Relaxed point defects in ZnInGeAs3 (Cm)

Each is one defect in a periodic cell, named by the atoms that it adds and removes. Nearby atoms may have rearranged, and its site needn't be the most stable one. Unless it was free, the lattice is the bulk crystal's, which may come from another functional.

One Ge vacancy (As24Ge7In8Zn8, charge -2, atomic moments summing to 1.1 μB), relaxed in r2SCAN+rVV10:
47
Lattice="2.4732 8.1638 -5.2507 2.4732 -8.1638 -5.2507 -11.0573 0 -5.2352" pbc="T T T"
As -3.063 -2.034 -12.593
As -3.059 2.01 -12.593
Ge -5.49 -2.046 -12.429
Ge -5.482 2.038 -12.424
As -6.191 -4.072 -11.104
As -6.187 -0.003 -11.117
As -6.195 4.068 -11.108
Zn -1.664 -2.058 -10.524
Zn -1.643 2.044 -10.531
As -9.091 -6.119 -9.298
As -2.261 -4.048 -9.266
As -9.115 -2.034 -9.272
As -2.239 -0.001 -9.325
As -9.1 2.028 -9.279
As -2.254 4.034 -9.274
As -9.096 6.135 -9.306
In 1.797 -2.056 -8.987
In 1.81 2.066 -8.962
In -4.838 -4.093 -8.803
In -4.825 -0.001 -8.823
In -4.837 4.076 -8.815
As 1.193 -4.045 -7.382
As 1.214 -0.004 -7.425
As 1.187 4.052 -7.371
As -5.546 -2.036 -7.319
As -5.539 2.029 -7.312
Ge -1.225 -4.085 -7.068
Ge -7.976 -2.031 -7.144
Ge -1.201 -0.004 -7.137
Ge -7.972 2.028 -7.146
Ge -1.232 4.089 -7.069
As -1.782 -6.232 -6.08
As -1.816 6.232 -6.095
As -1.901 -2.016 -5.856
As -8.697 0.002 -5.85
As -1.885 2.016 -5.857
Zn 2.453 -4.07 -5.277
Zn 2.459 -0.007 -5.288
Zn 2.449 4.078 -5.268
Zn -4.29 -2.023 -5.16
Zn -4.268 2.026 -5.162
As -4.667 -0.004 -3.896
In -7.254 -0.012 -3.596
In -0.662 -1.959 -3.491
In -0.647 1.965 -3.49
As -1.558 0.01 -2.058
Zn -0.075 0.014 -0.097

One Ge vacancy (As24Ge7In8Zn8), loosely relaxed in r2SCAN+rVV10:
47
Lattice="2.4732 8.1638 -5.2507 2.4732 -8.1638 -5.2507 -11.0573 0 -5.2352" pbc="T T T"
Zn -5.831 0.012 -15.445
As -3.056 -2.058 -12.646
As -3.047 2.057 -12.65
Ge -5.466 -2.04 -12.431
Ge -5.456 2.047 -12.419
As -6.173 -4.065 -11.142
As -6.146 0.002 -11.149
As -6.158 4.08 -11.133
Zn -1.834 -2.052 -10.517
Zn -8.51 0.015 -10.494
Zn -1.829 2.042 -10.517
As -9.066 -6.072 -9.309
As -2.242 -4.09 -9.285
As -9.025 -2.032 -9.306
As -2.277 -0.005 -9.319
As -9.031 2.066 -9.321
As -2.236 4.079 -9.282
As -9.071 6.087 -9.324
In -4.819 -4.059 -8.861
In 1.873 -2.129 -8.832
In -4.843 -0.006 -8.832
In 1.875 2.123 -8.836
In -4.814 4.055 -8.847
As 1.266 -4.343 -7.469
As 1.273 4.337 -7.471
As 1.26 -0.003 -7.378
As -5.481 -2.047 -7.326
As -5.48 2.031 -7.326
Ge -7.9 -2.066 -7.186
Ge -1.164 -0.013 -7.185
Ge -7.902 2.082 -7.194
Ge -1.133 -4.123 -7.135
Ge -1.123 4.094 -7.13
As -1.915 -6.161 -5.896
As -1.788 -2.029 -5.857
As -8.567 0.009 -5.922
As -1.795 2.004 -5.852
As -1.929 6.124 -5.885
Zn 2.481 4.079 -5.356
Zn 2.459 -4.055 -5.343
Zn -4.174 -2.042 -5.221
Zn -4.182 2.027 -5.221
As -4.691 -0.008 -3.979
In -7.277 -0.003 -3.576
In -0.528 -1.475 -3.503
In -0.512 1.5 -3.519
As -3.448 -0.032 -1.867

One Ge vacancy (As24Ge7In8Zn8, charge +2), relaxed in r2SCAN+rVV10:
47
Lattice="2.4732 8.1638 -5.2507 2.4732 -8.1638 -5.2507 -11.0573 0 -5.2352" pbc="T T T"
Zn -5.836 0.011 -15.4
As -3.054 -2.063 -12.627
As -3.05 2.056 -12.634
Ge -5.459 -2.044 -12.416
Ge -5.452 2.047 -12.403
As -6.151 -4.061 -11.119
As -6.118 0 -11.14
As -6.141 4.07 -11.109
Zn -8.508 -4.066 -10.492
Zn -1.828 -2.013 -10.521
Zn -8.485 -0.004 -10.548
Zn -1.811 2.011 -10.532
Zn -8.499 4.066 -10.491
As -9.067 -6.075 -9.285
As -2.246 -4.066 -9.327
As -8.961 -2 -9.28
As -2.269 0.004 -9.297
As -8.949 1.998 -9.284
As -2.235 4.06 -9.327
As -9.068 6.084 -9.305
In 1.882 -2.034 -8.869
In 1.879 2.035 -8.87
In -4.819 -4.063 -8.834
In -4.842 0 -8.821
In -4.807 4.058 -8.824
As 1.254 -0.001 -7.357
As 1.23 -4.111 -7.332
As -5.503 -2.036 -7.335
As -5.499 2.032 -7.331
As 1.229 4.106 -7.326
Ge -1.197 -4.13 -7.175
Ge -1.15 -0.002 -7.177
Ge -1.195 4.114 -7.168
Ge -7.906 -2.064 -7.115
Ge -7.902 2.066 -7.116
As -1.89 -6.209 -5.938
As -1.915 -2.036 -5.92
As -8.585 0.003 -5.882
As -1.908 2.026 -5.907
As -1.901 6.193 -5.927
Zn -4.29 -2.023 -5.205
Zn -4.287 2.018 -5.204
As -4.711 -0.002 -3.962
In -0.441 -2.286 -3.771
In -0.424 2.3 -3.777
In -7.296 -0.006 -3.545
As -3.359 -0.018 -1.939

One Ge vacancy (As24Ge7In8Zn8, charge -1, atomic moments summing to 0.6 μB), loosely relaxed in r2SCAN+rVV10:
47
Lattice="2.4732 8.1638 -5.2507 2.4732 -8.1638 -5.2507 -11.0573 0 -5.2352" pbc="T T T"
As -3.058 -2.054 -12.577
As -3.106 2.05 -12.643
Ge -5.485 -2.052 -12.415
Ge -5.551 2.051 -12.443
As 1.193 0.07 -12.193
As -6.173 -4.076 -11.108
As -6.192 0.004 -11.132
As -6.185 4.093 -11.122
Zn -8.589 -8.129 -10.472
Zn -8.559 -4.083 -10.503
Zn -1.766 -2.117 -10.474
Zn -2.148 2.042 -10.4
In 1.609 2.125 -9.445
As -9.081 -2.016 -9.309
As -2.233 -0.047 -9.279
As -9.087 2.037 -9.274
As -2.234 4.137 -9.287
As -9.074 6.121 -9.302
As -2.206 -4.09 -9.133
In -4.796 -4.064 -8.84
In 1.871 -2.019 -8.779
In -4.846 -0.004 -8.844
In -4.838 4.086 -8.833
As 1.264 0.172 -7.501
As 1.274 3.962 -7.448
As 1.167 -4.051 -7.322
As -5.531 -2.035 -7.347
As -5.513 2.035 -7.331
Ge -7.958 -2.019 -7.171
Ge -1.117 0.035 -7.125
Ge -7.944 2.047 -7.148
Ge -1.116 4.047 -7.137
Ge -1.255 -4.219 -6.827
As -1.832 -1.963 -5.883
As -8.659 0.011 -5.864
As -1.893 2.049 -5.876
As -1.855 6.042 -5.88
Zn -4.198 -1.985 -5.269
Zn 2.453 0.029 -5.32
Zn 2.472 4.069 -5.279
Zn -4.28 2.065 -5.165
As 1.892 -6.096 -4.082
As -4.725 -0.014 -3.967
In -7.314 -0.015 -3.567
In -0.61 -2.045 -3.547
In -0.62 2.075 -3.533
As -1.322 -0.011 -2.08

One Ge vacancy (As24Ge7In8Zn8, charge +1, atomic moments summing to 0.6 μB), relaxed in r2SCAN+rVV10:
47
Lattice="2.4732 8.1638 -5.2507 2.4732 -8.1638 -5.2507 -11.0573 0 -5.2352" pbc="T T T"
Zn -5.834 0.012 -15.443
As -3.049 -2.065 -12.644
As -3.043 2.062 -12.645
Ge -5.462 -2.043 -12.428
Ge -5.454 2.049 -12.414
As -6.174 -4.056 -11.133
As -6.133 0.002 -11.146
As -6.159 4.071 -11.123
Zn -1.832 -2.039 -10.521
Zn -8.496 -0.001 -10.498
Zn -1.828 2.032 -10.521
As -9.059 -6.068 -9.305
As -2.229 -4.079 -9.297
As -9.035 -2.019 -9.29
As -2.262 0 -9.318
As -9.031 2.03 -9.301
As -2.214 4.073 -9.287
As -9.061 6.084 -9.322
In -4.81 -4.058 -8.863
In -4.802 4.053 -8.856
In 1.888 -2.108 -8.832
In -4.839 -0.004 -8.828
In 1.89 2.109 -8.834
As 1.266 -4.312 -7.455
As 1.266 -0.001 -7.366
As 1.278 4.306 -7.438
As -5.492 -2.049 -7.335
As -5.486 2.041 -7.334
Ge -7.909 -2.064 -7.169
Ge -1.154 -0.012 -7.188
Ge -7.906 2.078 -7.172
Ge -1.136 -4.114 -7.143
Ge -1.118 4.09 -7.128
As -1.892 -6.168 -5.905
As -1.821 -2.02 -5.877
As -8.569 0.009 -5.913
As -1.83 1.997 -5.872
As -1.895 6.147 -5.9
Zn 2.464 -4.05 -5.331
Zn 2.484 4.06 -5.323
Zn -4.207 -2.043 -5.233
Zn -4.213 2.029 -5.231
As -4.701 -0.008 -3.995
In -7.29 -0.003 -3.564
In -0.556 -1.566 -3.524
In -0.543 1.582 -3.545
As -3.442 -0.017 -1.908

One Ge vacancy (As24Ge7In8Zn8), loosely relaxed in HSE06:
47
Lattice="2.4732 8.1638 -5.2507 2.4732 -8.1638 -5.2507 -11.0573 0 -5.2352" pbc="T T T"
Zn -5.847 0.011 -15.463
As -3.066 -2.057 -12.652
As -3.058 2.055 -12.657
Ge -5.466 -2.04 -12.429
Ge -5.459 2.049 -12.419
As -6.149 -4.068 -11.136
As -6.136 0.004 -11.143
As -6.14 4.08 -11.126
Zn -1.828 -2.056 -10.513
Zn -8.524 0.011 -10.511
Zn -1.824 2.049 -10.514
As -9.075 -6.074 -9.296
As -2.246 -4.103 -9.275
As -9.032 -2.032 -9.299
As -2.271 -0.002 -9.311
As -9.042 2.058 -9.309
As -2.24 4.092 -9.272
As -9.079 6.087 -9.309
In -4.817 -4.062 -8.849
In 1.868 -2.135 -8.83
In -4.836 -0.007 -8.829
In 1.868 2.128 -8.833
In -4.813 4.059 -8.837
As 1.258 -4.35 -7.481
As 1.266 4.348 -7.485
As 1.238 -0.005 -7.413
As -5.497 -2.045 -7.342
As -5.488 2.029 -7.34
Ge -7.906 -2.067 -7.189
Ge -1.171 -0.009 -7.179
Ge -7.901 2.081 -7.197
Ge -1.134 -4.132 -7.139
Ge -1.121 4.109 -7.134
As -1.898 -6.176 -5.896
As -1.765 -2.037 -5.856
As -8.561 0.01 -5.927
As -1.778 2.02 -5.852
As -1.91 6.147 -5.887
Zn 2.481 4.078 -5.353
Zn 2.468 -4.059 -5.343
Zn -4.173 -2.033 -5.227
Zn -4.183 2.013 -5.219
As -4.698 -0.015 -3.943
In -7.283 -0.003 -3.578
In -0.525 -1.473 -3.514
In -0.521 1.497 -3.525
As -3.416 -0.025 -1.871

One Ge vacancy (As24Ge7In8Zn8, charge -4), relaxed in HSE06:
47
Lattice="2.4732 8.1638 -5.2507 2.4732 -8.1638 -5.2507 -11.0573 0 -5.2352" pbc="T T T"
As -3.06 -1.985 -12.617
As -3.06 1.972 -12.611
Ge -5.472 -2.037 -12.447
Ge -5.473 2.03 -12.446
As -6.162 -4.088 -11.125
As -6.167 -0.003 -11.118
As -6.166 4.089 -11.134
Zn -1.66 -2.102 -10.492
Zn -1.65 2.108 -10.491
As -9.11 -6.167 -9.298
As -2.271 -4.114 -9.263
As -9.087 -2.051 -9.29
As -2.244 0.001 -9.312
As -9.085 2.054 -9.296
As -2.281 4.116 -9.261
As -9.116 6.17 -9.298
In 1.774 -2.109 -8.939
In 1.779 2.105 -8.947
In -4.837 -4.125 -8.803
In -4.819 -0.006 -8.822
In -4.849 4.111 -8.808
As 1.177 -4.111 -7.378
As -5.546 -2.057 -7.361
As 1.201 0.001 -7.443
As -5.55 2.042 -7.36
As 1.173 4.1 -7.384
Ge -7.962 -2.013 -7.164
Ge -7.968 2.012 -7.167
Ge -1.246 -4.102 -7.056
Ge -1.208 -0.001 -7.124
Ge -1.25 4.102 -7.057
As -1.806 -6.225 -6.039
As -1.814 6.219 -6.027
As -1.891 2.02 -5.855
As -1.885 -2.017 -5.848
As -8.678 0.001 -5.846
Zn 2.458 -4.113 -5.27
Zn 2.458 0 -5.298
Zn 2.453 4.118 -5.275
Zn -4.319 -1.872 -5.157
Zn -4.327 1.87 -5.154
In -7.122 -0.003 -3.666
As -4.562 -0.003 -3.667
In -0.622 -1.883 -3.477
In -0.622 1.886 -3.489
As -1.687 0.004 -2.111
Zn -0.1 0.001 -0.239

One Ge vacancy (As24Ge7In8Zn8, charge -2), relaxed in HSE06:
47
Lattice="2.4732 8.1638 -5.2507 2.4732 -8.1638 -5.2507 -11.0573 0 -5.2352" pbc="T T T"
As -3.081 -2.021 -12.633
As -3.042 2.067 -12.598
Ge -5.5 2.055 -12.462
Ge -5.495 -2.038 -12.41
As -6.175 -4.079 -11.106
As -6.155 0.02 -11.117
As -6.151 4.078 -11.103
Zn -1.758 -2.058 -10.543
Zn -1.974 2.043 -10.348
In 1.421 2 -9.476
As -9.081 -2.056 -9.268
As -9.08 2.043 -9.273
As -9.082 6.13 -9.287
As -2.209 -4.034 -9.237
As -2.214 -0.046 -9.219
As -2.222 4.15 -9.246
In -4.778 -4.074 -8.853
In -4.824 -0.007 -8.832
In -4.822 4.09 -8.818
In 1.86 -1.986 -8.749
As 1.109 -4.048 -7.356
As -5.544 -2.052 -7.374
As 1.276 0.166 -7.398
As -5.532 2.033 -7.356
As 1.273 3.908 -7.447
Ge -7.954 2.05 -7.156
Ge -7.96 -2.034 -7.147
Ge -1.096 0.018 -7.062
Ge -1.094 4.094 -7.102
As -1.283 -8.032 -6.999
Ge -1.343 -4.275 -6.923
As -1.811 -2.006 -5.898
As -8.665 0.023 -5.864
As -1.862 2.074 -5.869
As -1.827 6.121 -5.887
Zn 2.452 -4.127 -5.277
Zn -4.186 -2.006 -5.3
Zn 2.471 -0.013 -5.255
Zn 2.466 4.085 -5.291
Zn 2.428 -8.095 -5.231
Zn -4.275 2.066 -5.189
As 1.806 -6.098 -4.014
As -4.721 -0.034 -4.004
In -7.307 0.026 -3.58
In -0.623 -2.097 -3.546
In -0.614 2.085 -3.527
As -1.333 -0.022 -2.125

One Ge vacancy (As24Ge7In8Zn8, charge +2), relaxed in HSE06:
47
Lattice="2.4732 8.1638 -5.2507 2.4732 -8.1638 -5.2507 -11.0573 0 -5.2352" pbc="T T T"
Zn -5.834 0.007 -15.404
As -3.058 -2.062 -12.64
As -3.059 2.055 -12.645
Ge -5.453 -2.042 -12.411
Ge -5.451 2.043 -12.401
As -6.139 -4.057 -11.11
As -6.122 -0.001 -11.131
As -6.126 4.066 -11.105
Zn -8.517 -4.067 -10.496
Zn -1.824 -2.008 -10.52
Zn -8.504 -0.001 -10.549
Zn -1.812 2.007 -10.529
Zn -8.503 4.069 -10.496
As -9.069 -6.078 -9.271
As -2.25 -4.064 -9.316
As -8.964 -2.001 -9.262
As -2.275 0.005 -9.275
As -8.952 2.003 -9.263
As -2.241 4.057 -9.31
As -9.07 6.082 -9.284
In 1.883 -2.037 -8.874
In 1.883 2.038 -8.872
In -4.815 -4.068 -8.828
In -4.843 -0.002 -8.82
In -4.807 4.064 -8.821
As -5.509 -2.042 -7.354
As 1.245 -0.003 -7.384
As 1.212 -4.103 -7.348
As -5.501 2.033 -7.35
As 1.214 4.101 -7.344
Ge -1.203 -4.138 -7.175
Ge -1.147 -0.005 -7.173
Ge -1.197 4.128 -7.163
Ge -7.901 -2.064 -7.11
Ge -7.895 2.07 -7.107
As -1.875 -6.211 -5.929
As -1.9 -2.042 -5.93
As -8.564 0.005 -5.875
As -1.898 2.032 -5.925
As -1.886 6.203 -5.924
Zn -4.286 -2.029 -5.212
Zn -4.285 2.017 -5.207
As -4.72 -0.008 -3.953
In -0.432 -2.331 -3.796
In -0.418 2.345 -3.803
In -7.292 -0.006 -3.538
As -3.386 -0.012 -1.941

One Ge vacancy (As24Ge7In8Zn8, charge -3, atomic moments summing to 0.5 μB), relaxed in HSE06:
47
Lattice="2.4732 8.1638 -5.2507 2.4732 -8.1638 -5.2507 -11.0573 0 -5.2352" pbc="T T T"
As -3.084 -2.033 -12.596
As -3.081 2.018 -12.593
Ge -5.5 -2.041 -12.44
Ge -5.498 2.039 -12.44
As -6.175 -4.088 -11.125
As -6.185 0 -11.128
As -6.179 4.09 -11.127
Zn -1.673 -2.082 -10.491
Zn -1.656 2.086 -10.493
As -9.113 -6.161 -9.306
As -9.069 -2.053 -9.269
As -2.262 0.002 -9.296
As -9.064 2.052 -9.276
As -9.118 6.163 -9.306
As -2.294 -4.062 -9.232
As -2.299 4.06 -9.239
In 1.772 -2.073 -8.976
In 1.777 2.066 -8.974
In -4.862 -4.098 -8.805
In -4.83 -0.001 -8.836
In -4.864 4.089 -8.812
As 1.191 -4.078 -7.401
As 1.211 -0.005 -7.438
As 1.185 4.068 -7.405
As -5.527 -2.032 -7.331
As -5.526 2.026 -7.328
Ge -7.944 2.02 -7.15
Ge -1.225 -4.095 -7.057
Ge -7.943 -2.018 -7.146
Ge -1.194 -0.008 -7.131
Ge -1.233 4.096 -7.066
As -1.832 -6.225 -6.082
As -1.85 6.215 -6.077
As -1.847 -2.02 -5.835
As -8.662 0.003 -5.84
As -1.84 2.015 -5.841
Zn 2.452 -4.101 -5.28
Zn 2.457 -0.002 -5.284
Zn 2.445 4.106 -5.282
Zn -4.257 -2.01 -5.15
Zn -4.244 2.029 -5.159
As -4.665 0.005 -3.866
In -7.24 -0.006 -3.577
In -0.594 -1.9 -3.46
In -0.588 1.895 -3.461
As -1.654 -0.003 -2.106
Zn -0.082 0.002 -0.214

One Ge vacancy (As24Ge7In8Zn8, charge -1, atomic moments summing to 0.6 μB), relaxed in HSE06:
47
Lattice="2.4732 8.1638 -5.2507 2.4732 -8.1638 -5.2507 -11.0573 0 -5.2352" pbc="T T T"
As -3.105 2.052 -12.654
As -3.07 -2.046 -12.602
Ge -5.535 2.054 -12.45
Ge -5.485 -2.044 -12.416
As 1.189 0.067 -12.192
As -6.149 -4.074 -11.111
As -6.171 0.013 -11.134
As -6.169 4.091 -11.126
Zn -8.559 -4.079 -10.516
Zn -1.771 -2.115 -10.485
Zn -2.169 2.04 -10.391
In 1.645 2.125 -9.38
As -9.089 -2.024 -9.291
As -2.244 -0.053 -9.259
As -9.099 2.032 -9.264
As -2.248 4.141 -9.271
As -9.08 6.118 -9.288
As -2.201 -4.084 -9.121
In -4.784 -4.068 -8.84
In 1.868 -2.016 -8.789
In -4.849 -0.004 -8.838
In -4.845 4.086 -8.827
As 1.255 0.166 -7.502
As 1.261 3.976 -7.454
As -5.541 -2.043 -7.366
As 1.148 -4.043 -7.34
As -5.521 2.034 -7.342
Ge -7.956 -2.022 -7.17
Ge -7.942 2.048 -7.154
Ge -1.118 0.039 -7.121
Ge -1.121 4.049 -7.138
Ge -1.261 -4.236 -6.822
As -1.818 -1.97 -5.899
As -8.647 0.013 -5.869
As -1.877 2.055 -5.875
As -1.842 6.053 -5.898
Zn -4.2 -1.989 -5.276
Zn 2.46 0.019 -5.314
Zn 2.471 4.065 -5.279
Zn 2.462 -8.134 -5.242
Zn -4.28 2.064 -5.16
As 1.901 -6.093 -4.073
As -4.717 -0.026 -3.944
In -0.617 -2.038 -3.561
In -7.309 -0.011 -3.572
In -0.629 2.079 -3.526
As -1.34 -0.013 -2.098

One Ge vacancy (As24Ge7In8Zn8, charge +1, atomic moments summing to 0.5 μB), relaxed in HSE06:
47
Lattice="2.4732 8.1638 -5.2507 2.4732 -8.1638 -5.2507 -11.0573 0 -5.2352" pbc="T T T"
Zn -5.842 0.009 -15.433
As -3.051 2.059 -12.65
As -3.052 -2.065 -12.647
Ge -5.45 -2.046 -12.418
Ge -5.449 2.05 -12.408
As -6.151 -4.063 -11.129
As -6.117 0 -11.147
As -6.144 4.073 -11.12
Zn -1.822 -2.036 -10.515
Zn -8.496 0 -10.517
Zn -1.819 2.03 -10.519
As -9.068 -6.072 -9.279
As -2.238 -4.077 -9.281
As -9.025 -2.013 -9.279
As -2.274 0 -9.305
As -9.026 2.021 -9.286
As -2.228 4.069 -9.277
As -9.069 6.083 -9.29
In -4.813 -4.064 -8.849
In 1.885 -2.101 -8.84
In -4.842 -0.004 -8.83
In 1.883 2.104 -8.842
In -4.806 4.059 -8.843
As 1.26 -4.287 -7.45
As -5.508 -2.046 -7.351
As 1.252 -0.001 -7.389
As -5.5 2.035 -7.351
As 1.267 4.284 -7.443
Ge -7.911 -2.062 -7.159
Ge -1.152 -0.007 -7.195
Ge -7.906 2.07 -7.163
Ge -1.133 -4.121 -7.147
Ge -1.122 4.104 -7.139
As -1.87 -6.182 -5.915
As -1.834 -2.019 -5.901
As -8.559 0.007 -5.901
As -1.84 2.005 -5.894
As -1.873 6.165 -5.908
Zn 2.479 -4.062 -5.314
Zn 2.488 4.072 -5.311
Zn -4.232 -2.04 -5.227
Zn -4.236 2.028 -5.224
As -4.708 -0.008 -3.966
In -0.541 -1.666 -3.587
In -7.286 -0.004 -3.555
In -0.538 1.682 -3.596
As -3.415 -0.014 -1.913

One interstitial Zn atom (As24Ge8In8Zn9), relaxed in r2SCAN+rVV10:
49
Lattice="2.4732 8.1638 -5.2507 2.4732 -8.1638 -5.2507 -11.0573 0 -5.2352" pbc="T T T"
As -3.052 -2 -12.624
As -3.058 2.052 -12.543
Ge -5.47 -1.974 -12.443
Ge -5.554 2.034 -12.339
As -6.145 -4.067 -11.148
As -6.216 0.002 -11.112
As -6.196 4.079 -11.114
Zn -1.806 -2.026 -10.519
Zn -8.589 -0.021 -10.465
Zn -8.565 4.095 -10.469
Zn -1.801 2.026 -10.405
Zn -6.75 -6.13 -9.676
As -9.048 -2.111 -9.351
As -2.218 -4.093 -9.338
As -2.314 -0.03 -9.276
As -9.044 2.039 -9.294
As -2.308 4.079 -9.272
As -9.039 6.174 -9.338
In -4.765 -4.057 -8.826
In 1.932 -2.017 -8.84
In -4.892 -0.012 -8.828
In 1.688 2.046 -8.766
In -4.881 4.096 -8.823
As 1.24 -4.089 -7.402
As -5.545 -2.072 -7.365
As -5.538 2.04 -7.364
As 1.178 -0.034 -7.318
As 1.192 4.133 -7.321
Ge -1.168 -4.085 -7.171
Ge -7.962 -2.115 -7.205
Ge -1.226 -0.043 -7.137
Ge -7.945 2.039 -7.149
Ge -1.211 4.122 -7.135
As -1.914 -6.125 -5.915
As -1.931 -2.08 -5.875
As -8.613 -0.018 -5.896
As -1.887 2.042 -5.908
As -1.899 6.159 -5.858
Zn 2.481 -4.149 -5.297
Zn -4.312 -2.073 -5.254
Zn -4.248 2.029 -5.284
As -4.687 0.002 -4.065
As 1.799 -6.129 -4.005
In -0.555 -2.06 -3.618
In -7.238 -0.003 -3.572
In -0.565 2.05 -3.637
As -1.216 0.009 -2.163
Ge -3.626 -0.002 -1.906
Zn -0.001 0.049 -0.05

One interstitial Zn atom (As48Ge16In16Zn17, charge +2), relaxed in r2SCAN+rVV10:
97
Lattice="4.9464 8.1638 -10.5014 -4.9464 8.1638 10.5014 11.0573 8.1638 5.2352" pbc="T T T"
As 8.035 10.184 -7.376
Ge 5.656 10.117 -7.126
As 4.87 8.131 -5.858
As 4.908 12.247 -5.912
As 11.635 14.285 -5.899
Zn 2.487 8.155 -5.229
Zn 9.26 14.295 -5.248
As 2.007 10.196 -4.054
As 8.743 12.249 -4.077
As 2.004 6.11 -4.046
In 6.202 8.145 -3.576
In 12.949 14.266 -3.611
In 6.201 12.245 -3.475
As 5.508 6.109 -2.11
As 5.489 10.175 -2.102
As 12.258 12.249 -2.123
As 5.488 14.318 -2.104
As 12.254 16.268 -2.079
Ge 3.106 6.129 -1.912
Ge 3.085 10.209 -1.906
Ge 9.852 12.248 -1.932
Ge 3.085 14.283 -1.905
Ge 9.844 16.312 -1.902
As 2.438 4.082 -0.631
As 2.395 8.158 -0.632
As 9.146 10.225 -0.646
As 2.39 12.246 -0.631
As 9.146 14.269 -0.644
As 2.394 16.334 -0.631
As 9.155 18.365 -0.641
Zn 0.076 4.082 -0.077
Zn 6.773 10.215 -0.006
Zn 0.01 12.245 -0.003
Zn 6.772 14.276 -0.008
Zn 13.513 20.412 0.014
As -0.483 1.988 1.224
As -0.483 6.174 1.226
As 6.304 8.167 1.176
As -0.48 10.205 1.213
As 6.288 12.246 1.198
As -0.481 14.284 1.214
As 6.305 16.325 1.175
In 3.739 8.194 1.643
In 10.485 10.214 1.635
In 10.487 14.28 1.636
In 3.74 16.3 1.643
In 10.489 18.392 1.645
In 3.741 4.082 1.668
In 3.716 12.246 1.66
As 3.09 6.148 3.126
As 9.787 8.165 3.081
As 3.034 10.208 3.135
As 9.797 12.248 3.128
As 3.035 14.287 3.135
As 9.786 16.33 3.08
As 9.804 20.413 3.134
Ge 7.389 8.149 3.316
Ge 0.634 10.215 3.345
Ge 7.396 12.248 3.331
Ge 0.635 14.277 3.345
Ge 7.388 16.347 3.316
Ge 7.4 20.412 3.332
Ge 0.711 6.211 3.377
As -0.074 8.198 4.643
As 6.66 10.198 4.567
As -0.086 12.247 4.604
As 6.661 14.298 4.567
As 6.688 18.375 4.603
Zn 11.059 16.403 5.142
Zn 4.281 10.193 5.243
Zn -2.467 12.246 5.24
Zn 4.283 14.297 5.244
Zn -2.456 8.177 5.274
Zn 4.313 18.369 5.253
As -2.94 6.136 6.448
As 3.803 12.246 6.416
As 3.822 8.16 6.453
As -2.944 10.219 6.457
As 3.824 16.334 6.45
In 1.254 8.185 6.927
In 7.869 10.09 6.886
In 1.229 12.246 6.899
In 7.87 14.408 6.886
In 8.003 18.394 6.892
Zn 9.78 12.243 7.558
As 0.561 10.221 8.394
As 7.295 12.25 8.369
As 7.309 16.393 8.424
Ge -1.841 10.197 8.59
Ge 4.831 12.246 8.574
Ge 4.899 16.345 8.598
As 4.207 14.293 9.859
Zn 1.822 10.213 10.495
Zn 1.821 14.281 10.493
As 1.36 12.247 11.698
In 5.542 14.268 12.145
Zn 6.112 16.249 15.646

One interstitial Zn atom (As48Ge16In16Zn17, charge +1, atomic moments summing to 0.6 μB), relaxed in r2SCAN+rVV10:
97
Lattice="4.9464 8.1638 -10.5014 -4.9464 8.1638 10.5014 11.0573 8.1638 5.2352" pbc="T T T"
As 7.941 10.207 -7.372
Ge 5.482 10.206 -7.051
As 11.634 14.284 -5.906
As 4.843 8.129 -5.843
As 4.843 12.283 -5.843
As 1.983 6.128 -4.079
As 8.771 12.254 -4.075
As 1.993 10.202 -4.042
In 6.208 8.172 -3.575
In 6.208 12.239 -3.575
In 12.957 14.281 -3.619
As 5.512 6.136 -2.12
As 5.5 10.206 -2.112
As 12.267 12.25 -2.135
As 5.507 14.276 -2.121
As 12.244 16.295 -2.117
Ge 3.106 6.208 -1.956
Ge 3.103 14.203 -1.956
Ge 3.096 10.205 -1.906
Ge 9.864 12.245 -1.928
Ge 9.839 16.312 -1.906
As 2.423 4.095 -0.666
As 9.155 10.205 -0.662
As 2.425 16.319 -0.667
As 2.393 8.194 -0.638
As 2.392 12.217 -0.638
As 9.146 14.272 -0.637
As 9.163 18.369 -0.636
Zn 6.768 6.139 -0.014
Zn 0.012 8.169 -0.007
Zn 6.774 10.204 -0.014
Zn 0.012 12.24 -0.006
Zn 6.766 14.269 -0.018
Zn 13.509 16.337 -0.016
Zn 13.508 20.393 -0.017
Zn 1.808 2.036 0.812
As -0.467 6.123 1.191
As 6.291 8.169 1.193
As -0.486 10.205 1.193
As 6.291 12.24 1.193
As -0.467 14.285 1.191
As 6.325 16.328 1.177
In 10.481 10.204 1.623
In 3.776 4.168 1.673
In 3.717 8.187 1.65
In 3.718 12.224 1.651
In 10.477 14.285 1.652
In 3.777 16.243 1.675
In 10.477 18.369 1.656
As 3.019 6.159 3.147
As 9.802 8.18 3.119
As 3.013 10.205 3.142
As 9.802 12.231 3.118
As 3.018 14.252 3.146
As 9.805 16.324 3.127
As 9.805 20.415 3.126
Ge 0.612 6.129 3.338
Ge 7.395 8.158 3.329
Ge 0.61 10.206 3.332
Ge 7.394 12.251 3.329
Ge 0.611 14.283 3.338
Ge 7.404 16.327 3.328
Ge 7.405 20.411 3.328
As -0.087 8.165 4.611
As 6.641 10.205 4.563
As -0.087 12.247 4.612
As 6.687 14.29 4.595
As 6.691 18.37 4.593
Zn 4.309 6.131 5.24
Zn 11.038 8.166 5.23
Zn 4.266 10.2 5.247
Zn 11.036 12.241 5.23
Zn 4.307 14.279 5.238
Zn 4.332 18.371 5.268
As -2.963 6.112 6.422
As 3.815 8.157 6.447
As -2.948 10.203 6.425
As 3.818 12.249 6.443
As 3.825 16.322 6.424
As 10.419 10.204 6.522
In 1.239 8.148 6.897
In 7.782 10.205 6.919
In 1.242 12.263 6.897
In 8.011 14.294 6.883
In 7.997 18.368 6.897
As 0.583 10.206 8.361
As 7.298 12.28 8.382
As 7.32 16.325 8.367
Ge -1.816 10.207 8.548
Ge 4.893 12.261 8.594
Ge 4.917 16.328 8.573
As 4.2 14.302 9.864
Zn 1.834 10.203 10.471
Zn 8.587 16.318 10.468
Zn 8.588 20.415 10.468
As 1.379 12.242 11.679
In 5.531 14.289 12.153
